Relaxed crystal structures

B3S4Cl (Cmc21), relaxed in r2SCAN:
{"group": "Cmc2_1", "cell": {"a": 7.334, "b": 10.122, "c": 10.883}, "sites": [["B", "4a", 0, 0.0221, 0.8284], ["B", "4a", 0, 0.1335, 0.081], ["B", "4a", 0, 0.3087, 0.8645], ["Cl", "4a", 0, 0.4694, 0.8023], ["S", "4a", 0, 0.1368, 0.2488], ["S", "4a", 0, 0.9846, 0.9919], ["S", "4a", 0, 0.3039, 0.0292], ["S", "4a", 0, 0.1788, 0.7509]]}

Al3S4Cl (C2), relaxed in r2SCAN:
{"group": "C2", "cell": {"a": 11.865, "b": 5.335, "c": 8.467, "beta": 137.35}, "sites": [["Al", "2a", 0, 0, 0], ["Al", "4c", 0.2142, -0.0533, 0.6175], ["Cl", "2b", 0, 0.1765, 0.5], ["S", "4c", 0.2044, 0.2147, 0.1035], ["S", "4c", 0.3987, 0.2278, 0.7039]]}

Al3HS4 (C2), relaxed in r2SCAN:
{"group": "C2", "cell": {"a": 10.896, "b": 5.663, "c": 7.936, "beta": 136.68}, "sites": [["Al", "2a", 0, 0, 0], ["Al", "4c", 0.2047, -0.0672, 0.6275], ["H", "2b", 0, 0.0347, 0.5], ["S", "4c", 0.1978, 0.2209, 0.0662], ["S", "4c", 0.3724, 0.2358, 0.6888]]}

B3S4Br (P3121), relaxed in r2SCAN:
{"group": "P3_121", "cell": {"a": 10.139, "c": 8.07}, "sites": [["B", "3a", 0.4837, 0, "1/3"], ["B", "6c", 0.3057, 0.1463, 0.4221], ["Br", "3a", 0.6737, 0, "1/3"], ["S", "3a", 0.1295, 0, "1/3"], ["S", "3b", 0.6766, 0, "5/6"], ["S", "6c", 0.49, 0.1593, 0.4369]]}

B3S4I (P3121), relaxed in r2SCAN:
{"group": "P3_121", "cell": {"a": 10.381, "c": 8.387}, "sites": [["B", "3a", 0.4704, 0, "1/3"], ["B", "6c", 0.2957, 0.1413, 0.4217], ["I", "3a", 0.677, 0, "1/3"], ["S", "3a", 0.1242, 0, "1/3"], ["S", "3b", 0.6868, 0, "5/6"], ["S", "6c", 0.4758, 0.1538, 0.4358]]}

Al3S4Cl (C2), relaxed in r2SCAN:
{"group": "C2", "cell": {"a": 19.953, "b": 5.201, "c": 7.412, "beta": 100.79}, "sites": [["Al", "4c", 0.906, 0.975, 0.205], ["Al", "4c", 0.8048, 0.5502, 0.9006], ["Al", "4c", 0.8022, 0.5624, 0.4044], ["Cl", "4c", 0.9838, 0.2501, 0.2415], ["S", "4c", 0.7981, 0.2823, 0.1498], ["S", "4c", 0.7984, 0.2919, 0.6489], ["S", "4c", 0.8929, 0.7936, 0.9336], ["S", "4c", 0.895, 0.782, 0.4598]]}

B3S4F (P3121), relaxed in r2SCAN:
{"group": "P3_121", "cell": {"a": 10.419, "c": 7.028}, "sites": [["B", "3a", 0.4777, 0, "1/3"], ["B", "6c", 0.3074, 0.1482, 0.4226], ["F", "3a", 0.6052, 0, "1/3"], ["S", "3a", 0.1343, 0, "1/3"], ["S", "3b", 0.6771, 0, "5/6"], ["S", "6c", 0.4875, 0.1633, 0.4374]]}

As3S4Cl (Pmn21), relaxed in r2SCAN:
{"group": "Pmn2_1", "cell": {"a": 17.346, "b": 5.447, "c": 4.81}, "sites": [["As", "4b", 0.1792, 0.8984, 0], ["As", "2a", 0, 0.1089, 0.0417], ["Cl", "2a", 0, 0.5014, 0.1798], ["S", "4b", 0.2588, 0.7626, 0.6613], ["S", "4b", 0.0969, 0.1238, 0.7302]]}
